Relaxed crystal structures

Ag2InAlSe4 (I-4), relaxed in r2SCAN+rVV10:
{"group": "I-4", "cell": {"a": 6.051, "c": 11.316}, "sites": [["Ag", "2a", 0, 0, 0], ["Ag", "2c", 0, 0.5, 0.25], ["In", "2b", 0, 0, 0.5], ["Al", "2d", 0, 0.5, 0.75], ["Se", "8g", 0.2292, 0.2652, 0.632]]}

AgZn2InS4 (I-42m), relaxed in r2SCAN+rVV10:
{"group": "I-42m", "cell": {"a": 5.559, "c": 11.198}, "sites": [["Ag", "2a", 0, 0, 0], ["Zn", "4d", 0, 0.5, 0.25], ["In", "2b", 0, 0, 0.5], ["S", "8i", 0.2461, 0.2461, 0.3636]]}

Cu2InAlS4 (I-4), relaxed in r2SCAN+rVV10:
{"group": "I-4", "cell": {"a": 5.384, "c": 10.772}, "sites": [["Cu", "2a", 0, 0, 0], ["Cu", "2c", 0, 0.5, 0.25], ["In", "2b", 0, 0, 0.5], ["Al", "2d", 0, 0.5, 0.75], ["S", "8g", 0.232, 0.2389, 0.8674]]}

Mg2InSbN4 (Pmn21), relaxed in r2SCAN+rVV10:
{"group": "Pmn2_1", "cell": {"a": 6.817, "b": 5.929, "c": 5.472}, "sites": [["Mg", "4b", 0.2492, 0.1668, 0], ["In", "2a", 0, 0.3347, 0.4988], ["Sb", "2a", 0, 0.6702, 0.9951], ["N", "2a", 0, 0.3486, 0.1019], ["N", "2a", 0, 0.6779, 0.6314], ["N", "4b", 0.2356, 0.834, 0.1179]]}

AgHg2InS4 (Cm), relaxed in r2SCAN+rVV10:
{"group": "Cm", "cell": {"a": 15.122, "b": 4.122, "c": 7.157, "beta": 116.71}, "sites": [["Ag", "2a", 0, 0, 0], ["Hg", "2a", 0.2372, 0, 0.8821], ["Hg", "2a", 0.75, 0, 0.4318], ["In", "2a", 0.4938, 0, 0.464], ["S", "2a", 0.0462, 0, 0.6952], ["S", "2a", 0.3098, 0, 0.2952], ["S", "2a", 0.5638, 0, 0.2175], ["S", "2a", 0.8135, 0, 0.818]]}

AgHg2InS4 (I-4), relaxed in r2SCAN+rVV10:
{"group": "I-4", "cell": {"a": 5.824, "c": 11.743}, "sites": [["Hg", "2a", 0, 0, 0], ["Hg", "2c", 0, 0.5, 0.25], ["In", "2b", 0, 0, 0.5], ["Ag", "2d", 0, 0.5, 0.75], ["S", "8g", 0.2414, 0.2457, 0.6236]]}

AgHg2InSe4 (I-4), relaxed in r2SCAN+rVV10:
{"group": "I-4", "cell": {"a": 6.081, "c": 12.238}, "sites": [["Hg", "2a", 0, 0, 0], ["Hg", "2c", 0, 0.5, 0.25], ["In", "2b", 0, 0, 0.5], ["Ag", "2d", 0, 0.5, 0.75], ["Se", "8g", 0.2418, 0.2482, 0.6249]]}

AgZn2InS4 (I-4), relaxed in r2SCAN+rVV10:
{"group": "I-4", "cell": {"a": 5.585, "c": 11.068}, "sites": [["Zn", "2a", 0, 0, 0], ["Zn", "2c", 0, 0.5, 0.25], ["In", "2b", 0, 0, 0.5], ["Ag", "2d", 0, 0.5, 0.75], ["S", "8g", 0.276, 0.2457, 0.6239]]}
